Relaxed structures from a DFT study of a neutral Sb atom on As's site in clean GaAs(001)-β2(2×4)

They can include metastable forms and reference structures, such as a clean host or a free molecule. Learned potentials proposed many of the starting structures, and made any amorphous part.

A slab (As87Ga76H24Sb), relaxed in r2SCAN+rVV10 with the first 56 atoms held:
188
Lattice="15.9741 0 0 0 15.9741 0 0 0 27.5" pbc="T T F"
H 0.833 0 6
H 3.16 0 6
H 7.154 0 6
H 8.82 0 6
H 11.147 0 6
H 15.141 0 6
H 3.16 3.994 6
H 4.827 3.994 6
H 7.154 3.994 6
H 11.147 3.994 6
H 12.814 3.994 6
H 15.141 3.994 6
H 0.833 7.987 6
H 3.16 7.987 6
H 7.154 7.987 6
H 8.82 7.987 6
H 11.147 7.987 6
H 15.141 7.987 6
H 3.16 11.981 6
H 4.827 11.981 6
H 7.154 11.981 6
H 11.147 11.981 6
H 12.814 11.981 6
H 15.141 11.981 6
As 1.997 0 6.994
As 5.99 0 6.994
As 9.984 0 6.994
As 13.977 0 6.994
As 1.997 3.994 6.994
As 5.99 3.994 6.994
As 9.984 3.994 6.994
As 13.977 3.994 6.994
As 1.997 7.987 6.994
As 5.99 7.987 6.994
As 9.984 7.987 6.994
As 13.977 7.987 6.994
As 1.997 11.981 6.994
As 5.99 11.981 6.994
As 9.984 11.981 6.994
As 13.977 11.981 6.994
Ga 1.997 1.997 8.406
Ga 5.99 1.997 8.406
Ga 9.984 1.997 8.406
Ga 13.977 1.997 8.406
Ga 1.997 5.99 8.406
Ga 5.99 5.99 8.406
Ga 9.984 5.99 8.406
Ga 13.977 5.99 8.406
Ga 1.997 9.984 8.406
Ga 5.99 9.984 8.406
Ga 9.984 9.984 8.406
Ga 13.977 9.984 8.406
Ga 1.997 13.977 8.406
Ga 5.99 13.977 8.406
Ga 9.984 13.977 8.406
Ga 13.977 13.977 8.406
As 0.023 2.013 9.817
As 4.008 1.958 9.829
As 8.01 2.018 9.825
As 12.001 1.954 9.825
As 0.021 5.964 9.813
As 4.015 6.032 9.811
As 8.004 5.959 9.81
As 11.999 6.036 9.813
As 4.008 9.943 9.829
As 12.001 9.939 9.825
As 0.022 10.014 9.818
As 8.01 10.018 9.824
As 8.005 13.947 9.812
As 0.019 13.952 9.814
As 4.016 14.02 9.81
As 11.999 14.024 9.814
Ga 0.111 3.988 11.231
Ga 4.036 4.008 11.19
Ga 8.095 3.997 11.245
Ga 12.039 4.003 11.178
Ga 0.056 7.989 11.213
Ga 8.04 7.981 11.205
Ga 0.1 11.987 11.244
Ga 4.039 11.994 11.185
Ga 12.038 11.987 11.177
Ga 0.048 15.966 11.227
Ga 8.05 15.959 11.219
Ga 4.089 7.974 11.284
Ga 12.09 7.979 11.29
Ga 8.103 11.994 11.256
Ga 4.094 15.963 11.28
Ga 12.089 15.969 11.29
As 6.053 3.993 12.592
As 10.081 4.011 12.635
As 14.056 3.994 12.575
As 10.036 7.969 12.642
As 2.078 12.011 12.643
As 6.055 11.981 12.592
As 10.094 12.009 12.65
As 14.039 11.997 12.593
As 2.075 4.029 12.651
As 2.057 7.953 12.659
As 6.083 7.983 12.681
As 14.085 7.982 12.69
As 2.061 15.945 12.654
As 10.051 15.946 12.662
As 6.086 15.971 12.683
As 14.069 15.959 12.708
Ga 2.097 2.013 14
Ga 6.066 2.031 14.046
Ga 10.037 2.012 14.016
Ga 14.049 2.045 14.042
Ga 14.141 5.937 14.042
Ga 6.047 5.953 14.046
Ga 2.096 9.998 13.998
Ga 6.065 10.016 14.043
Ga 10.035 9.998 14.012
Ga 14.053 10.034 14.037
Ga 6.068 13.94 14.046
Ga 2.011 5.974 14.148
Ga 10.034 5.974 14.085
Ga 14.05 13.927 14.098
Ga 2.012 13.96 14.125
Ga 10.122 13.959 14.132
As 0.119 2.043 15.382
As 4.069 2.046 15.445
As 12.015 2.01 15.407
As 0.12 10.039 15.382
As 4.068 10.031 15.442
As 8.06 10.045 15.448
As 12.016 10.05 15.397
As 8.061 2.053 15.451
As 4.063 5.934 15.465
As 8.029 5.927 15.468
As 4.067 13.923 15.456
As 8.067 13.914 15.464
As 0.025 5.957 15.63
As 0.015 13.942 15.593
As 12.119 13.948 15.607
Sb 12.127 5.956 15.673
Ga 8.076 7.993 16.749
Ga 4.059 0 16.751
Ga 8.082 0 16.753
Ga 15.82 0.106 16.822
Ga 4.054 7.989 16.754
Ga 15.798 8.125 16.846
Ga 12.302 0.09 16.852
Ga 15.88 3.856 17.006
Ga 4.117 3.985 16.97
Ga 8.013 3.982 16.982
Ga 12.312 8.226 16.953
Ga 12.223 11.887 16.991
Ga 15.903 11.878 16.983
Ga 4.12 11.973 16.961
Ga 8.018 11.976 16.98
Ga 12.213 3.751 17.112
As 1.972 0.011 18.098
As 10.159 0.017 18.121
As 1.965 8.001 18.101
As 6.066 7.99 18.091
As 10.142 8.033 18.139
As 6.068 15.972 18.089
As 2.079 3.979 18.408
As 2.086 11.969 18.402
As 10.051 11.97 18.424
As 14.076 0.628 18.455
As 6.061 3.979 18.522
As 10.028 3.958 18.459
As 14.097 8.783 18.51
As 14.07 11.302 18.516
As 6.061 11.967 18.512
As 14.087 3.144 18.569
Ga 9.419 1.835 19.522
Ga 2.674 1.852 19.481
Ga 2.657 6.13 19.452
Ga 9.466 6.138 19.473
Ga 2.673 9.841 19.48
Ga 9.414 9.862 19.52
Ga 2.659 14.116 19.451
Ga 9.459 14.116 19.461
Ga 6.059 6.196 19.738
Ga 6.056 14.177 19.735
Ga 6.057 1.769 19.758
Ga 6.053 9.765 19.756
As 4.111 6.721 21.248
As 4.111 14.702 21.248
As 4.115 1.233 21.272
As 7.974 1.209 21.301
As 7.996 6.724 21.261
As 4.113 9.227 21.272
As 7.97 9.232 21.304
As 7.995 14.679 21.258

A slab (As87Ga76H24Sb), relaxed in r2SCAN+rVV10 with the first 56 atoms held:
188
Lattice="15.9741 0 0 0 15.9741 0 0 0 27.5" pbc="T T F"
H 0.833 0 6
H 3.16 0 6
H 7.154 0 6
H 8.82 0 6
H 11.147 0 6
H 15.141 0 6
H 3.16 3.994 6
H 4.827 3.994 6
H 7.154 3.994 6
H 11.147 3.994 6
H 12.814 3.994 6
H 15.141 3.994 6
H 0.833 7.987 6
H 3.16 7.987 6
H 7.154 7.987 6
H 8.82 7.987 6
H 11.147 7.987 6
H 15.141 7.987 6
H 3.16 11.981 6
H 4.827 11.981 6
H 7.154 11.981 6
H 11.147 11.981 6
H 12.814 11.981 6
H 15.141 11.981 6
As 1.997 0 6.994
As 5.99 0 6.994
As 9.984 0 6.994
As 13.977 0 6.994
As 1.997 3.994 6.994
As 5.99 3.994 6.994
As 9.984 3.994 6.994
As 13.977 3.994 6.994
As 1.997 7.987 6.994
As 5.99 7.987 6.994
As 9.984 7.987 6.994
As 13.977 7.987 6.994
As 1.997 11.981 6.994
As 5.99 11.981 6.994
As 9.984 11.981 6.994
As 13.977 11.981 6.994
Ga 1.997 1.997 8.406
Ga 5.99 1.997 8.406
Ga 9.984 1.997 8.406
Ga 13.977 1.997 8.406
Ga 1.997 5.99 8.406
Ga 5.99 5.99 8.406
Ga 9.984 5.99 8.406
Ga 13.977 5.99 8.406
Ga 1.997 9.984 8.406
Ga 5.99 9.984 8.406
Ga 9.984 9.984 8.406
Ga 13.977 9.984 8.406
Ga 1.997 13.977 8.406
Ga 5.99 13.977 8.406
Ga 9.984 13.977 8.406
Ga 13.977 13.977 8.406
As 0.019 2.02 9.826
As 4.008 1.956 9.831
As 8.015 2.023 9.833
As 12.001 1.952 9.826
As 8 5.948 9.802
As 0.022 5.955 9.807
As 4.015 6.032 9.81
As 12 6.036 9.814
As 4.008 9.944 9.831
As 12.001 9.94 9.824
As 0.021 10.008 9.823
As 8.012 10.011 9.829
As 0.024 13.96 9.807
As 4.015 14.019 9.81
As 8 13.956 9.802
As 12 14.023 9.814
Ga 0.099 3.996 11.247
Ga 4.038 4.008 11.189
Ga 12.039 4.001 11.179
Ga 0.057 7.968 11.211
Ga 8.036 7.958 11.199
Ga 0.112 11.997 11.229
Ga 4.038 11.996 11.189
Ga 8.09 12.006 11.239
Ga 12.039 11.985 11.178
Ga 0.048 15.967 11.229
Ga 8.051 15.959 11.221
Ga 8.104 4.004 11.258
Ga 4.091 7.972 11.282
Ga 12.091 7.984 11.29
Ga 4.092 15.96 11.283
Ga 12.09 15.967 11.292
As 2.076 4.027 12.649
As 6.055 3.992 12.594
As 14.039 4.013 12.598
As 10.03 7.934 12.634
As 2.077 12.012 12.648
As 6.053 11.98 12.592
As 10.076 12.031 12.627
As 14.058 12.016 12.574
As 10.096 4.028 12.653
As 2.059 7.955 12.656
As 6.084 7.983 12.681
As 14.087 7.956 12.69
As 2.059 15.941 12.659
As 10.052 15.936 12.665
As 6.086 15.97 12.685
As 14.069 15.952 12.713
Ga 9.921 9.995 13.924
Ga 2.095 2.011 13.999
Ga 6.066 2.029 14.048
Ga 10.031 2.01 14.001
Ga 14.048 2.044 14.032
Ga 6.068 5.953 14.044
Ga 2.111 9.998 14.001
Ga 6.048 10.015 14.047
Ga 14.149 10.035 13.972
Ga 6.068 13.938 14.046
Ga 14.057 5.94 14.111
Ga 2.006 5.975 14.137
Ga 10.129 5.973 14.149
Ga 14.054 13.921 14.115
Ga 2.007 13.958 14.138
Ga 10.132 13.955 14.154
As 0.117 2.047 15.379
As 4.067 2.045 15.445
As 12.007 2.028 15.383
As 8.063 2.054 15.45
As 0.15 10.034 15.391
As 4.068 10.033 15.45
Sb 11.998 10.019 15.407
As 4.068 5.936 15.458
As 8.066 5.924 15.466
As 8.029 10.041 15.452
As 4.069 13.923 15.461
As 8.067 13.914 15.468
As 12.132 5.932 15.634
As 0.011 5.957 15.619
As 0.011 13.94 15.619
As 12.132 13.962 15.643
Ga 4.055 0.001 16.754
Ga 8.079 0.002 16.754
Ga 15.806 0.123 16.833
Ga 4.065 7.987 16.755
Ga 8.087 7.984 16.752
Ga 15.814 8.109 16.843
Ga 12.297 0.13 16.851
Ga 12.214 3.851 16.991
Ga 15.889 3.871 16.994
Ga 4.116 3.988 16.964
Ga 8.016 3.986 16.982
Ga 12.33 8.002 16.963
Ga 15.898 11.861 17.004
Ga 4.126 11.977 16.969
Ga 8.022 11.978 16.984
Ga 12.224 11.946 17.119
As 1.965 0.014 18.101
As 6.066 0.004 18.091
As 10.158 0.009 18.121
As 1.977 8 18.1
As 6.075 7.987 18.094
As 10.153 7.973 18.145
As 2.079 3.981 18.406
As 10.05 3.978 18.425
As 2.09 11.968 18.408
As 14.059 0.708 18.453
As 14.052 3.232 18.512
As 6.059 3.985 18.514
As 14.11 8.688 18.514
As 6.069 11.973 18.523
As 10.037 11.984 18.464
As 14.099 11.228 18.57
Ga 2.677 1.855 19.479
Ga 9.439 1.854 19.488
Ga 2.66 6.128 19.452
Ga 9.439 6.111 19.493
Ga 2.683 9.841 19.482
Ga 9.45 9.831 19.51
Ga 2.66 14.118 19.452
Ga 9.443 14.133 19.494
Ga 6.057 6.195 19.742
Ga 6.06 14.19 19.744
Ga 6.057 1.782 19.754
Ga 6.064 9.763 19.759
As 4.119 1.242 21.271
As 7.989 1.262 21.282
As 4.11 6.717 21.251
As 7.982 6.71 21.283
As 4.123 9.224 21.274
As 7.991 9.218 21.291
As 4.11 14.71 21.25
As 7.986 14.731 21.28

A slab (As87Ga76H24Sb), relaxed in r2SCAN+rVV10 with the first 56 atoms held:
188
Lattice="15.9741 0 0 0 15.9741 0 0 0 27.5" pbc="T T F"
H 0.833 0 6
H 3.16 0 6
H 7.154 0 6
H 8.82 0 6
H 11.147 0 6
H 15.141 0 6
H 3.16 3.994 6
H 4.827 3.994 6
H 7.154 3.994 6
H 11.147 3.994 6
H 12.814 3.994 6
H 15.141 3.994 6
H 0.833 7.987 6
H 3.16 7.987 6
H 7.154 7.987 6
H 8.82 7.987 6
H 11.147 7.987 6
H 15.141 7.987 6
H 3.16 11.981 6
H 4.827 11.981 6
H 7.154 11.981 6
H 11.147 11.981 6
H 12.814 11.981 6
H 15.141 11.981 6
As 1.997 0 6.994
As 5.99 0 6.994
As 9.984 0 6.994
As 13.977 0 6.994
As 1.997 3.994 6.994
As 5.99 3.994 6.994
As 9.984 3.994 6.994
As 13.977 3.994 6.994
As 1.997 7.987 6.994
As 5.99 7.987 6.994
As 9.984 7.987 6.994
As 13.977 7.987 6.994
As 1.997 11.981 6.994
As 5.99 11.981 6.994
As 9.984 11.981 6.994
As 13.977 11.981 6.994
Ga 1.997 1.997 8.406
Ga 5.99 1.997 8.406
Ga 9.984 1.997 8.406
Ga 13.977 1.997 8.406
Ga 1.997 5.99 8.406
Ga 5.99 5.99 8.406
Ga 9.984 5.99 8.406
Ga 13.977 5.99 8.406
Ga 1.997 9.984 8.406
Ga 5.99 9.984 8.406
Ga 9.984 9.984 8.406
Ga 13.977 9.984 8.406
Ga 1.997 13.977 8.406
Ga 5.99 13.977 8.406
Ga 9.984 13.977 8.406
Ga 13.977 13.977 8.406
As 0.02 2.02 9.826
As 4.008 1.956 9.833
As 8.013 2.023 9.834
As 12.001 1.953 9.826
As 8.013 5.944 9.8
As 0.019 5.965 9.816
As 4.005 6.016 9.799
As 12.001 6.038 9.816
As 12.002 9.938 9.827
As 0.019 10.006 9.826
As 3.997 9.959 9.819
As 8.022 10.026 9.821
As 8.004 13.948 9.813
As 0.02 13.952 9.815
As 4.016 14.02 9.813
As 12 14.023 9.815
Ga 0.099 3.998 11.246
Ga 4.035 4.003 11.199
Ga 12.04 4.001 11.179
Ga 0.03 7.98 11.231
Ga 3.994 7.973 11.231
Ga 8.144 7.971 11.159
Ga 0.099 11.985 11.246
Ga 4.035 12.001 11.199
Ga 12.04 11.987 11.179
Ga 0.049 15.966 11.229
Ga 8.049 15.958 11.223
Ga 8.104 4.002 11.266
Ga 12.108 7.982 11.296
Ga 8.104 11.999 11.265
Ga 4.093 15.96 11.288
Ga 12.09 15.968 11.293
As 6.054 3.957 12.606
As 14.04 4.011 12.598
As 6.054 12.017 12.605
As 14.04 11.999 12.599
As 2.073 4.022 12.654
As 10.096 4.022 12.654
As 2.024 7.955 12.668
Sb 6.087 7.985 12.72
As 10.082 7.954 12.665
As 14.071 7.968 12.72
As 2.073 12.016 12.654
As 10.096 12.016 12.654
As 2.06 15.941 12.664
As 10.05 15.941 12.664
As 6.085 15.971 12.691
As 14.071 15.955 12.711
Ga 2.099 2.009 14.01
Ga 10.033 2.008 14.01
Ga 14.051 2.043 14.037
Ga 2.096 10.004 14.007
Ga 10.034 10.003 14.006
Ga 14.051 10.034 14.039
Ga 6.065 2.01 14.064
Ga 6.065 5.835 14.144
Ga 14.052 5.935 14.111
Ga 2.003 5.966 14.145
Ga 10.128 5.966 14.143
Ga 6.064 10.136 14.145
Ga 14.053 13.927 14.109
Ga 2.006 13.962 14.147
Ga 6.066 13.96 14.064
Ga 10.126 13.961 14.147
As 0.119 2.045 15.388
As 12.011 2.029 15.389
As 0.119 10.035 15.389
As 12.01 10.02 15.39
As 4.065 2.044 15.464
As 8.066 2.054 15.462
As 4.044 5.911 15.506
As 8.089 5.901 15.505
As 4.045 10.058 15.491
As 8.086 10.068 15.489
As 4.063 13.925 15.479
As 8.07 13.915 15.478
As 0.006 5.952 15.623
As 12.125 5.957 15.624
As 0.006 13.942 15.622
As 12.126 13.947 15.623
Ga 4.052 0.001 16.775
Ga 8.081 0.001 16.763
Ga 15.81 0.121 16.843
Ga 4.057 7.988 16.768
Ga 8.076 7.988 16.756
Ga 15.81 8.108 16.84
Ga 12.298 0.117 16.854
Ga 12.297 8.104 16.85
Ga 12.218 3.865 16.994
Ga 15.89 3.869 17.003
Ga 4.1 3.97 17.009
Ga 8.036 3.97 17.016
Ga 12.218 11.857 16.994
Ga 15.889 11.861 17.003
Ga 4.099 11.992 17.008
Ga 8.036 11.992 17.016
As 1.963 0.014 18.124
As 6.07 0.002 18.104
As 10.165 0.014 18.122
As 1.965 8.001 18.117
As 6.07 7.988 18.099
As 10.163 8.001 18.114
As 2.065 3.972 18.445
As 10.073 3.972 18.448
As 2.064 11.978 18.445
As 10.074 11.978 18.447
As 14.057 0.704 18.456
As 14.052 3.229 18.514
As 6.066 3.977 18.533
As 14.057 8.691 18.452
As 14.051 11.217 18.514
As 6.066 11.976 18.533
Ga 2.672 1.849 19.511
Ga 9.463 1.849 19.512
Ga 2.659 6.13 19.469
Ga 9.475 6.13 19.469
Ga 2.676 9.842 19.496
Ga 9.458 9.842 19.497
Ga 2.653 14.123 19.484
Ga 9.48 14.123 19.484
Ga 6.068 6.194 19.746
Ga 6.068 1.775 19.772
Ga 6.068 9.766 19.762
Ga 6.068 14.185 19.755
As 4.131 1.238 21.291
As 8.005 1.238 21.293
As 4.122 6.719 21.257
As 8.013 6.719 21.259
As 4.13 9.225 21.28
As 8.006 9.225 21.281
As 4.123 14.707 21.269
As 8.012 14.706 21.271

A slab (As87Ga76H24Sb), relaxed in r2SCAN+rVV10 with the first 56 atoms held:
188
Lattice="15.9741 0 0 0 15.9741 0 0 0 27.5" pbc="T T F"
H 0.833 0 6
H 3.16 0 6
H 7.154 0 6
H 8.82 0 6
H 11.147 0 6
H 15.141 0 6
H 3.16 3.994 6
H 4.827 3.994 6
H 7.154 3.994 6
H 11.147 3.994 6
H 12.814 3.994 6
H 15.141 3.994 6
H 0.833 7.987 6
H 3.16 7.987 6
H 7.154 7.987 6
H 8.82 7.987 6
H 11.147 7.987 6
H 15.141 7.987 6
H 3.16 11.981 6
H 4.827 11.981 6
H 7.154 11.981 6
H 11.147 11.981 6
H 12.814 11.981 6
H 15.141 11.981 6
As 1.997 0 6.994
As 5.99 0 6.994
As 9.984 0 6.994
As 13.977 0 6.994
As 1.997 3.994 6.994
As 5.99 3.994 6.994
As 9.984 3.994 6.994
As 13.977 3.994 6.994
As 1.997 7.987 6.994
As 5.99 7.987 6.994
As 9.984 7.987 6.994
As 13.977 7.987 6.994
As 1.997 11.981 6.994
As 5.99 11.981 6.994
As 9.984 11.981 6.994
As 13.977 11.981 6.994
Ga 1.997 1.997 8.406
Ga 5.99 1.997 8.406
Ga 9.984 1.997 8.406
Ga 13.977 1.997 8.406
Ga 1.997 5.99 8.406
Ga 5.99 5.99 8.406
Ga 9.984 5.99 8.406
Ga 13.977 5.99 8.406
Ga 1.997 9.984 8.406
Ga 5.99 9.984 8.406
Ga 9.984 9.984 8.406
Ga 13.977 9.984 8.406
Ga 1.997 13.977 8.406
Ga 5.99 13.977 8.406
Ga 9.984 13.977 8.406
Ga 13.977 13.977 8.406
As 0.02 2.021 9.826
As 4.008 1.957 9.832
As 8.014 2.024 9.834
As 12.001 1.954 9.827
As 7.993 5.939 9.796
As 0.021 5.966 9.816
As 4.015 6.034 9.812
As 12.01 6.023 9.804
As 4.007 9.941 9.832
As 0.021 10.005 9.827
As 8.002 10.029 9.817
As 12.011 9.953 9.815
As 8.004 13.949 9.812
As 0.02 13.951 9.815
As 4.016 14.02 9.811
As 12 14.024 9.815
Ga 0.101 3.999 11.247
Ga 4.036 4.009 11.19
Ga 12.041 3.997 11.189
Ga 0.069 7.979 11.233
Ga 7.95 7.971 11.153
Ga 12.192 7.982 11.235
Ga 0.102 11.985 11.245
Ga 4.037 11.994 11.189
Ga 12.043 11.992 11.187
Ga 0.049 15.966 11.229
Ga 8.05 15.959 11.222
Ga 8.102 4.003 11.268
Ga 4.072 7.973 11.291
Ga 8.099 12 11.264
Ga 4.093 15.961 11.286
Ga 12.09 15.969 11.293
As 6.052 3.989 12.599
As 14.043 4.009 12.602
As 6.052 11.984 12.598
As 14.043 12.001 12.6
As 2.076 4.025 12.652
As 10.096 3.996 12.665
Sb 10.047 7.95 12.685
As 2.059 7.953 12.673
As 6.054 7.984 12.689
As 14.107 7.968 12.718
As 2.077 12.012 12.65
As 10.094 12.054 12.656
As 2.06 15.941 12.661
As 10.051 15.942 12.664
As 6.086 15.971 12.688
As 14.071 15.955 12.711
Ga 2.097 2.011 14.005
Ga 10.035 1.992 14.015
Ga 14.05 2.041 14.04
Ga 2.096 10.002 14.008
Ga 14.052 10.036 14.038
Ga 6.067 2.027 14.056
Ga 6.068 5.947 14.051
Ga 14.055 5.933 14.113
Ga 2.006 5.968 14.147
Ga 6.065 10.022 14.051
Ga 10.027 10.115 14.089
Ga 6.068 13.942 14.055
Ga 14.052 13.928 14.111
Ga 2.007 13.959 14.14
Ga 10.137 5.862 14.243
Ga 10.129 13.981 14.152
As 0.12 2.043 15.387
As 12.015 2.03 15.398
As 0.119 10.035 15.389
As 12.029 10.042 15.419
As 4.068 2.045 15.453
As 8.062 2.053 15.461
As 4.068 5.933 15.469
As 8.049 5.903 15.502
As 4.068 10.035 15.453
As 8.04 10.066 15.488
As 4.067 13.923 15.467
As 8.066 13.916 15.476
As 0.008 5.949 15.627
As 0.01 13.938 15.618
As 12.129 13.947 15.63
As 12.153 5.936 15.666
Ga 4.055 0.001 16.763
Ga 8.073 0.001 16.762
Ga 15.813 0.116 16.837
Ga 4.057 7.988 16.76
Ga 8.081 7.988 16.757
Ga 15.81 8.108 16.841
Ga 12.302 0.115 16.858
Ga 12.297 8.108 16.864
Ga 12.235 3.848 17.026
Ga 15.892 3.864 17.006
Ga 4.118 3.985 16.976
Ga 7.998 3.972 17.011
Ga 12.24 11.868 17.024
Ga 15.896 11.86 17.005
Ga 4.12 11.977 16.976
Ga 8 11.991 17.012
As 1.968 0.013 18.111
As 6.063 0.001 18.104
As 10.161 0.014 18.119
As 1.969 8.001 18.109
As 6.068 7.989 18.096
As 10.161 8.001 18.119
As 2.082 3.979 18.416
As 10.054 3.974 18.429
As 2.085 11.97 18.415
As 10.057 11.973 18.429
As 14.067 0.683 18.461
As 14.069 3.206 18.536
As 6.051 3.974 18.541
As 14.064 8.696 18.461
As 14.074 11.223 18.54
As 6.053 11.978 18.541
Ga 2.676 1.853 19.492
Ga 9.446 1.851 19.501
Ga 2.661 6.131 19.46
Ga 9.468 6.126 19.466
Ga 2.68 9.841 19.488
Ga 9.449 9.845 19.495
Ga 2.658 14.119 19.465
Ga 9.466 14.119 19.473
Ga 6.061 6.196 19.746
Ga 6.053 1.771 19.775
Ga 6.062 9.763 19.762
Ga 6.053 14.188 19.758
As 4.112 1.237 21.289
As 7.996 1.237 21.288
As 4.115 6.719 21.256
As 8.008 6.718 21.258
As 4.123 9.225 21.279
As 8 9.225 21.281
As 4.106 14.707 21.267
As 8.004 14.705 21.265

A slab (As87Ga76H24Sb), relaxed in r2SCAN+rVV10 with the first 56 atoms held:
188
Lattice="15.9741 0 0 0 15.9741 0 0 0 27.5" pbc="T T F"
H 0.833 0 6
H 3.16 0 6
H 7.154 0 6
H 8.82 0 6
H 11.147 0 6
H 15.141 0 6
H 3.16 3.994 6
H 4.827 3.994 6
H 7.154 3.994 6
H 11.147 3.994 6
H 12.814 3.994 6
H 15.141 3.994 6
H 0.833 7.987 6
H 3.16 7.987 6
H 7.154 7.987 6
H 8.82 7.987 6
H 11.147 7.987 6
H 15.141 7.987 6
H 3.16 11.981 6
H 4.827 11.981 6
H 7.154 11.981 6
H 11.147 11.981 6
H 12.814 11.981 6
H 15.141 11.981 6
As 1.997 0 6.994
As 5.99 0 6.994
As 9.984 0 6.994
As 13.977 0 6.994
As 1.997 3.994 6.994
As 5.99 3.994 6.994
As 9.984 3.994 6.994
As 13.977 3.994 6.994
As 1.997 7.987 6.994
As 5.99 7.987 6.994
As 9.984 7.987 6.994
As 13.977 7.987 6.994
As 1.997 11.981 6.994
As 5.99 11.981 6.994
As 9.984 11.981 6.994
As 13.977 11.981 6.994
Ga 1.997 1.997 8.406
Ga 5.99 1.997 8.406
Ga 9.984 1.997 8.406
Ga 13.977 1.997 8.406
Ga 1.997 5.99 8.406
Ga 5.99 5.99 8.406
Ga 9.984 5.99 8.406
Ga 13.977 5.99 8.406
Ga 1.997 9.984 8.406
Ga 5.99 9.984 8.406
Ga 9.984 9.984 8.406
Ga 13.977 9.984 8.406
Ga 1.997 13.977 8.406
Ga 5.99 13.977 8.406
Ga 9.984 13.977 8.406
Ga 13.977 13.977 8.406
As 3.996 1.938 9.816
As 0.019 2.022 9.826
As 8.024 2.011 9.821
As 12.002 1.955 9.827
As 0.02 5.962 9.816
As 8.015 5.974 9.8
As 12.001 6.034 9.816
As 4.004 6.053 9.796
As 4.008 9.945 9.833
As 12.001 9.94 9.826
As 0.02 10.008 9.826
As 8.013 10.012 9.834
As 8.004 13.946 9.813
As 0.02 13.951 9.815
As 4.016 14.019 9.813
As 12 14.023 9.815
Ga 3.935 4.009 11.121
Ga 8.208 4.007 11.199
Ga 12.06 4 11.184
Ga 0.048 7.979 11.227
Ga 8.052 7.976 11.229
Ga 0.101 11.985 11.248
Ga 4.039 11.996 11.194
Ga 12.039 11.988 11.181
Ga 0.048 15.967 11.227
Ga 8.052 15.954 11.229
Ga 0.082 3.998 11.253
Ga 4.09 7.979 11.294
Ga 12.092 7.98 11.291
Ga 8.101 11.994 11.26
Ga 4.09 15.956 11.294
Ga 12.092 15.969 11.291
Sb 6.051 3.991 12.61
As 14.041 4.011 12.609
As 6.054 11.98 12.602
As 14.041 11.999 12.598
As 2.046 4.026 12.655
As 10.131 4.025 12.66
As 2.057 7.958 12.665
As 6.085 8.017 12.697
As 10.053 7.958 12.665
As 14.072 7.969 12.711
As 2.077 12.013 12.653
As 10.094 12.013 12.653
As 2.057 15.939 12.665
As 6.085 15.936 12.697
As 10.053 15.938 12.665
As 14.072 15.955 12.711
Ga 2.1 2.008 14.007
Ga 10.033 2.006 14.008
Ga 14.052 2.041 14.041
Ga 2.099 10.002 14.009
Ga 10.034 10.001 14.009
Ga 14.052 10.032 14.036
Ga 6.065 1.92 14.145
Ga 14.053 5.942 14.112
Ga 2.007 5.978 14.143
Ga 10.128 5.978 14.145
Ga 6.066 6.06 14.144
Ga 6.065 10.034 14.064
Ga 6.066 13.921 14.063
Ga 14.053 13.925 14.108
Ga 2.006 13.957 14.147
Ga 10.127 13.956 14.147
As 0.122 2.044 15.388
As 12.011 2.029 15.391
As 0.12 10.035 15.387
As 12.012 10.019 15.388
As 4.047 2.022 15.492
As 8.085 2.032 15.489
As 8.088 5.948 15.505
As 4.045 5.959 15.507
As 4.065 10.034 15.463
As 8.067 10.044 15.462
As 4.063 13.92 15.479
As 8.071 13.911 15.477
As 0.009 5.956 15.623
As 12.126 5.962 15.624
As 0.007 13.941 15.621
As 12.127 13.946 15.622
Ga 15.809 0.12 16.842
Ga 4.034 8.005 16.798
Ga 8.099 8.005 16.785
Ga 15.809 8.111 16.841
Ga 4.034 15.957 16.799
Ga 8.1 15.958 16.786
Ga 12.301 0.115 16.853
Ga 12.3 8.107 16.852
Ga 12.217 3.868 16.993
Ga 15.893 3.872 17.001
Ga 4.12 3.987 16.987
Ga 8.017 3.987 16.995
Ga 12.218 11.855 16.994
Ga 15.891 11.859 17.003
Ga 4.116 11.974 16.985
Ga 8.02 11.974 16.992
As 1.946 0.002 18.144
As 10.182 0.003 18.141
As 1.947 8.011 18.144
As 6.07 7.993 18.103
As 10.181 8.01 18.141
As 6.07 15.971 18.102
As 2.08 3.98 18.425
As 10.059 3.98 18.427
As 2.079 11.968 18.426
As 10.06 11.968 18.428
As 14.059 0.707 18.455
As 14.053 3.232 18.512
As 6.067 3.983 18.531
As 14.058 8.694 18.454
As 14.052 11.219 18.514
As 6.066 11.97 18.529
Ga 2.676 1.852 19.5
Ga 9.459 1.853 19.501
Ga 2.659 6.131 19.472
Ga 9.476 6.13 19.472
Ga 2.672 9.848 19.513
Ga 9.463 9.848 19.513
Ga 2.654 14.11 19.486
Ga 9.481 14.11 19.485
Ga 6.069 6.2 19.749
Ga 6.069 1.773 19.765
Ga 6.069 9.765 19.769
Ga 6.069 14.182 19.752
As 4.13 1.237 21.284
As 8.007 1.237 21.286
As 4.123 6.72 21.261
As 8.014 6.719 21.263
As 4.132 9.227 21.289
As 8.006 9.227 21.29
As 4.125 14.704 21.267
As 8.013 14.704 21.269
